Relaxed surfaces of ScMg2Si2 (P4/mbm)

Miller indices refer to the conventional cell with roughly a = 6.9 Å, c = 8.0 Å. A slab's termination, or an adsorbate's site, needn't be the most stable one. Unless it was free, the lattice is the bulk crystal's, which may come from another functional.

A (001) slab (16 Mg, 8 Sc and 16 Si atoms), relaxed in r2SCAN:
40
Lattice="6.8824 0 0 0 6.8824 0 0 0 30.8663" pbc="T T F"
Mg 5.684 2.247 7.73
Mg 4.639 5.688 7.73
Mg 0.05 0.006 9.49
Si 4.268 0.827 9.543
Si 0.797 2.62 9.467
Mg 3.392 3.448 9.49
Si 6.055 4.268 9.543
Si 2.644 6.061 9.467
Sc 2.189 1.231 11.411
Sc 1.252 4.672 11.411
Sc 5.644 2.214 11.458
Sc 4.679 5.655 11.458
Mg 0.004 0.001 13.347
Mg 3.437 3.442 13.347
Si 4.258 0.824 13.397
Si 0.833 2.616 13.416
Si 6.066 4.265 13.397
Si 2.609 6.058 13.416
Mg 2.226 1.215 15.44
Mg 5.667 2.227 15.426
Mg 1.216 4.656 15.44
Mg 4.657 5.668 15.426
Mg 6.878 -0.001 17.519
Si 4.274 0.825 17.451
Si 0.817 2.617 17.47
Mg 3.446 3.441 17.519
Si 6.05 4.266 17.451
Si 2.624 6.058 17.47
Sc 2.203 1.227 19.408
Sc 1.238 4.669 19.408
Sc 5.63 2.211 19.455
Sc 4.694 5.652 19.455
Si 0.827 2.614 21.323
Si 2.614 6.056 21.323
Si 4.238 0.822 21.399
Mg 3.491 3.435 21.376
Si 6.085 4.263 21.399
Mg 6.833 6.876 21.376
Mg 2.243 1.194 23.136
Mg 1.198 4.636 23.136

A (001) slab (16 Mg, 8 Sc and 16 Si atoms), relaxed in r2SCAN with the first 20 atoms held:
40
Lattice="6.8824 0 0 0 6.8824 0 0 0 28.8392" pbc="T T F"
Mg 0 0 11.326
Mg 3.441 3.441 11.326
Si 4.268 0.827 11.379
Si 0.827 2.615 11.379
Si 6.056 4.268 11.379
Si 2.615 6.056 11.379
Mg 2.219 1.223 13.406
Mg 5.66 2.219 13.406
Mg 1.223 4.664 13.406
Mg 4.664 5.66 13.406
Si 4.268 0.827 15.433
Si 0.827 2.615 15.433
Si 6.056 4.268 15.433
Si 2.615 6.056 15.433
Mg 0 0 15.486
Mg 3.441 3.441 15.486
Sc 2.209 1.233 17.398
Sc 5.65 2.209 17.398
Sc 1.233 4.674 17.398
Sc 4.674 5.65 17.398
Mg 0 0 7.525
Mg 3.441 3.441 7.525
Si 4.232 0.791 7.573
Si 0.791 2.65 7.573
Si 6.092 4.232 7.573
Si 2.65 6.092 7.573
Sc 2.193 1.249 9.409
Sc 5.634 2.193 9.409
Sc 1.249 4.69 9.409
Sc 4.69 5.634 9.409
Mg 0 0 19.293
Si 4.267 0.826 19.337
Si 0.826 2.616 19.337
Mg 3.441 3.441 19.293
Si 6.057 4.267 19.337
Si 2.616 6.057 19.337
Mg 2.212 1.229 21.283
Mg 5.654 2.212 21.283
Mg 1.229 4.67 21.283
Mg 4.67 5.654 21.283

A (101) slab (16 Mg, 8 Sc and 16 Si atoms), relaxed in r2SCAN:
40
Lattice="6.8824 0 0 0 10.5403 0 0 0 24.0122" pbc="T T F"
Si 6.005 2.962 7.439
Si 4.385 8.169 7.359
Sc 4.749 5.334 7.832
Mg 5.56 0.091 7.871
Mg 6.872 7.595 8.126
Mg 3.443 2.473 8.212
Si 2.58 7.007 8.394
Sc 1.119 4.622 8.532
Si 0.839 1.759 8.562
Mg 2.331 9.856 8.55
Si 4.23 0.686 10.142
Si 6.065 5.864 10.113
Sc 5.686 2.985 10.349
Mg 4.639 8.268 10.304
Mg 3.401 5.282 10.645
Mg 0.023 0.097 10.701
Mg 1.269 7.586 11.033
Sc 2.176 2.358 11.083
Si 0.802 4.72 11.353
Si 2.615 10.032 11.355
Si 4.268 3.613 12.657
Si 6.08 8.925 12.66
Sc 4.707 0.747 12.929
Mg 5.614 6.059 12.979
Mg 6.86 3.008 13.311
Mg 3.481 8.363 13.367
Sc 1.196 0.12 13.663
Mg 2.243 5.377 13.709
Si 2.653 2.419 13.87
Si 0.817 7.781 13.9
Si 6.044 1.346 15.45
Mg 4.551 3.789 15.462
Sc 5.764 9.023 15.48
Si 4.303 6.638 15.618
Mg 3.439 0.632 15.8
Mg 0.01 6.05 15.886
Mg 1.323 3.014 16.141
Sc 2.133 8.311 16.181
Si 0.878 0.143 16.574
Si 2.497 5.476 16.653

A (212) slab (40 Mg, 20 Sc and 40 Si atoms), relaxed in r2SCAN:
100
Lattice="10.5403 0 0 -4.494 14.7188 0 0 0 26.9843" pbc="T T F"
Mg 4.72 1.451 7.677
Si 9.366 0.716 8.119
Si 1.94 8.164 8.181
Mg 1.525 0.512 8.334
Si 8.177 4.558 8.275
Si 0.638 11.889 8.31
Sc 4.673 7.851 8.36
Mg -0.559 6.761 8.639
Sc 2.393 14.056 8.645
Mg 2.44 5.634 8.734
Si 5.782 10.317 8.711
Mg 5.317 12.919 8.672
Si 2.836 2.972 8.84
Si 7.093 6.549 8.782
Mg -2.19 11.576 8.816
Si -0.512 13.878 8.803
Sc 5.402 4.332 8.925
Mg -0.043 3.208 8.975
Sc 2.946 10.629 9.047
Mg 7.518 2.205 9.519
Mg 0.187 9.653 9.816
Mg 7.619 8.719 10.423
Sc 4.612 1.301 10.671
Si 1.85 1.849 10.732
Si 4.826 9.219 10.695
Si 0.65 5.475 10.806
Si 3.554 12.765 10.786
Mg 9.822 0.393 10.895
Sc 2.413 7.758 10.982
Mg 8.258 5.129 11.079
Mg 5.351 6.487 11.082
Mg -2.143 13.84 11.067
Sc 0.725 12.517 11.159
Si 6.965 0.058 11.336
Si 5.832 3.73 11.429
Si -0.455 7.459 11.36
Si -1.629 11.091 11.389
Sc 3.041 4.265 11.518
Mg 6.05 11.6 11.501
Mg 2.988 10.565 12.242
Mg 0.119 3.255 12.292
Mg 7.624 2.213 13.001
Sc 0.107 9.58 13.078
Si 4.763 2.682 13.21
Si 3.606 6.368 13.229
Si -2.713 10.053 13.174
Si -3.887 13.764 13.178
Sc 2.373 1.284 13.402
Mg 5.392 8.682 13.422
Mg -2.186 7.391 13.474
Mg 0.797 14.712 13.51
Sc 0.732 6.1 13.582
Mg 3.759 13.421 13.562
Si 10.039 1.017 13.755
Si 8.882 4.702 13.774
Si 2.498 8.34 13.806
Si 1.324 12.05 13.81
Sc -1.497 12.524 13.906
Mg 6.021 5.172 13.984
Mg 2.986 4.13 14.692
Mg 6.164 11.538 14.743
Sc 0.064 3.119 15.466
Mg 3.101 10.503 15.483
Si 7.813 3.655 15.555
Si 6.68 7.327 15.649
Si 0.24 11.012 15.595
Si -0.934 14.644 15.625
Sc -2.114 9.586 15.825
Mg 8.294 0.898 15.902
Mg 5.387 2.255 15.905
Mg 0.754 8.264 15.917
Sc -3.802 14.345 16.002
Mg 3.823 6.991 16.09
Si 2.455 1.91 16.178
Si 5.597 9.338 16.198
Si 1.255 5.536 16.252
Sc -1.507 6.083 16.313
Si 4.326 12.884 16.289
Mg 1.532 13.384 16.561
Mg -1.576 12.45 17.169
Mg 6.127 5.18 17.465
Sc 6.205 11.474 17.937
Mg 3.148 4.177 18.009
Sc 8.243 3.052 18.059
Si 0.269 4.412 18.145
Si 6.552 0.835 18.202
Si -0.877 8.226 18.181
Mg 0.801 10.527 18.169
Mg 3.663 0.623 18.345
Mg 0.665 1.751 18.25
Sc 6.759 8.048 18.339
Mg 3.834 9.184 18.312
Si 3.369 11.786 18.274
Mg 1.579 6.872 18.65
Sc 4.478 14.252 18.624
Si 5.468 2.826 18.709
Si -2.027 10.215 18.675
Si -3.33 13.939 18.803
Si 4.279 6.669 18.865
Mg -1.616 5.933 19.308

A (112) slab (32 Mg, 16 Sc and 32 Si atoms), relaxed in r2SCAN:
80
Lattice="9.7332 0 0 0 12.5883 0 0 0 27.1965" pbc="T T F"
Si 6.175 11.119 7.51
Si 8.425 11.119 7.51
Sc 7.3 0.928 8.005
Si 7.3 3.679 8.11
Mg 2.433 7.36 8.069
Si 2.433 9.994 8.124
Mg 4.902 9.025 8.901
Mg 9.698 9.025 8.901
Sc 0.725 11.989 8.924
Sc 4.142 11.989 8.924
Mg 4.917 2.675 9.034
Mg 9.682 2.675 9.034
Mg 5.738 5.722 9.056
Mg 8.862 5.722 9.056
Si 2.433 1.606 9.313
Si 7.3 7.866 9.705
Sc 7.3 10.658 10.062
Mg 2.433 4.321 10.202
Si 6.127 0.65 10.494
Si 8.473 0.65 10.494
Si 1.242 6.96 10.472
Si 3.624 6.96 10.472
Sc 2.433 9.588 10.88
Mg 7.3 3.282 10.954
Si 2.433 12.497 11.126
Si 7.3 6.16 11.374
Sc 5.56 8.255 12.018
Sc 9.04 8.255 12.018
Mg 0.019 11.355 11.957
Mg 4.848 11.355 11.957
Mg 0.714 1.93 12.112
Mg 4.153 1.93 12.112
Mg 4.883 5.106 12.118
Mg 9.717 5.106 12.118
Si 7.3 10.388 12.781
Si 2.433 4.101 12.897
Sc 2.433 6.874 13.074
Mg 7.3 0.584 13.173
Si 1.269 9.503 13.525
Si 3.598 9.503 13.525
Si 6.136 3.222 13.671
Si 8.464 3.222 13.671
Mg 2.433 12.141 14.023
Sc 7.3 5.851 14.123
Si 7.3 8.625 14.3
Si 2.433 2.337 14.416
Mg 0.016 7.619 15.079
Mg 4.85 7.619 15.079
Mg 5.58 10.795 15.085
Mg 9.019 10.795 15.085
Mg 4.886 1.37 15.24
Mg 9.714 1.37 15.24
Sc 0.693 4.47 15.179
Sc 4.173 4.47 15.179
Si 2.433 6.565 15.823
Si 7.3 0.228 16.07
Mg 2.433 9.443 16.242
Sc 7.3 3.137 16.316
Si 6.109 5.765 16.725
Si 8.491 5.765 16.725
Si 1.26 12.075 16.703
Si 3.606 12.075 16.703
Mg 7.3 8.404 16.994
Sc 2.433 2.067 17.134
Si 2.433 4.859 17.491
Si 7.3 11.119 17.883
Mg 0.871 7.003 18.141
Mg 3.996 7.003 18.141
Mg 0.051 10.051 18.163
Mg 4.816 10.051 18.163
Sc 5.591 0.736 18.273
Sc 9.009 0.736 18.273
Mg 0.035 3.7 18.295
Mg 4.832 3.7 18.295
Si 7.3 2.731 19.073
Mg 7.3 5.365 19.128
Si 2.433 9.046 19.087
Sc 2.433 11.797 19.192
Si 1.308 1.606 19.686
Si 3.558 1.606 19.686
